Relaxed crystal structures

Pb4Zr3TeO13 (R3m), relaxed in r2SCAN+rVV10:
{"group": "R3m", "cell": {"a": 7.56, "c": 18.593}, "sites": [["Pb", "3a", 0, 0, 0], ["Pb", "9b", 0.1675, 0.8325, 0.8358], ["Zr", "9b", 0.1671, 0.8329, 0.3362], ["Te", "3a", 0, 0, 0.5036], ["O", "3a", 0, 0, 0.8725], ["O", "9b", 0.1225, 0.8775, 0.4468], ["O", "9b", 0.1307, 0.8693, 0.6999], ["O", "9b", 0.1978, 0.8022, 0.972], ["O", "9b", 0.212, 0.788, 0.2272]]}

LiZr2(PO4)3 (P21/c), relaxed in r2SCAN+rVV10:
{"group": "P2_1/c", "cell": {"a": 8.821, "b": 8.947, "c": 15.044, "beta": 124.87}, "sites": [["Li", "4e", 0.0288, 0.2229, 0.3233], ["Zr", "4e", 0.1437, 0.5454, 0.3889], ["Zr", "4e", 0.3721, 0.5263, 0.1229], ["P", "4e", 0.0315, 0.1016, 0.6449], ["P", "4e", 0.2434, 0.6236, 0.6471], ["P", "4e", 0.4533, 0.2492, 0.9879], ["O", "4e", 0.0009, 0.2467, 0.1823], ["O", "4e", 0.0609, 0.52, 0.2266], ["O", "4e", 0.085, 0.5944, 0.6603], ["O", "4e", 0.1405, 0.5602, 0.9652], ["O", "4e", 0.1739, 0.5885, 0.5294], ["O", "4e", 0.2019, 0.1106, 0.643], ["O", "4e", 0.2646, 0.1675, 0.9227], ["O", "4e", 0.2933, 0.7112, 0.1715], ["O", "4e", 0.392, 0.6358, 0.4428], ["O", "4e", 0.4063, 0.522, 0.7224], ["O", "4e", 0.4503, 0.1398, 0.5634], ["O", "4e", 0.4809, 0.1747, 0.4077]]}

Zr5Ti7O24 (Pc), relaxed in r2SCAN+rVV10:
{"group": "Pc", "cell": {"a": 5.313, "b": 14.38, "c": 11.347, "beta": 118.08}, "sites": [["Zr", "2a", 0, 0.0788, 0], ["Zr", "2a", -0.0036, 0.2516, 0.4643], ["Zr", "2a", 0.2812, 0.2566, 0.2184], ["Zr", "2a", 0.497, 0.2546, 0.9683], ["Zr", "2a", 0.7726, 0.2508, 0.7144], ["Ti", "2a", 0.2916, 0.418, 0.6803], ["Ti", "2a", 0.3494, 0.0834, 0.7484], ["Ti", "2a", 0.4103, 0.4202, 0.4315], ["Ti", "2a", 0.4696, 0.085, 0.4921], ["Ti", "2a", 0.7954, 0.4223, 0.1808], ["Ti", "2a", 0.8344, 0.085, 0.2405], ["Ti", "2a", 0.9128, 0.4189, 0.9304], ["O", "2a", 0.0062, 0.3304, 0.6239], ["O", "2a", 0.051, 0.3395, 0.3239], ["O", "2a", 0.0647, 0.0062, 0.1689], ["O", "2a", 0.0822, 0.3318, 0.8717], ["O", "2a", 0.0727, 0.0233, 0.4025], ["O", "2a", 0.1846, 0.4884, 0.5147], ["O", "2a", 0.1854, 0.1672, 0.814], ["O", "2a", 0.192, 0.49, 0.2656], ["O", "2a", 0.2219, 0.1701, 0.3545], ["O", "2a", 0.2847, 0.1811, 0.0634], ["O", "2a", 0.3256, 0.163, 0.6041], ["O", "2a", 0.439, 0.3364, 0.5737], ["O", "2a", 0.5034, 0.3384, 0.1229], ["O", "2a", 0.5494, 0.3374, 0.8243], ["O", "2a", 0.5407, 0.0017, 0.6485], ["O", "2a", 0.5741, 0.008, 0.908], ["O", "2a", 0.5902, 0.3348, 0.3752], ["O", "2a", 0.688, 0.4901, 0.0149], ["O", "2a", 0.6894, 0.4865, 0.7642], ["O", "2a", 0.6863, 0.1737, 0.309], ["O", "2a", 0.7098, 0.1643, 0.8495], ["O", "2a", 0.7664, 0.1696, 0.559], ["O", "2a", 0.8308, 0.1667, 0.1052], ["O", "2a", 0.9372, 0.3384, 0.0734]]}

LiZr2(AsO4)3 (R-3c), relaxed in r2SCAN+rVV10:
{"group": "R-3c", "cell": {"a": 9.183, "c": 21.976}, "sites": [["Li", "6b", 0, 0, 0], ["Zr", "12c", 0, 0, 0.1399], ["As", "18e", 0.2955, 0, 0.25], ["O", "36f", 0.0062, 0.1918, 0.3118], ["O", "36f", 0.0176, 0.18, 0.9241]]}

KZr2(AsO4)3 (R-3c), relaxed in r2SCAN+rVV10:
{"group": "R-3c", "cell": {"a": 9.113, "c": 24.426}, "sites": [["K", "6b", 0, 0, 0], ["Zr", "12c", 0, 0, 0.1469], ["As", "18e", 0.2851, 0, 0.25], ["O", "36f", 0.0414, 0.2043, 0.1944], ["O", "36f", 0.0279, 0.1905, 0.9066]]}
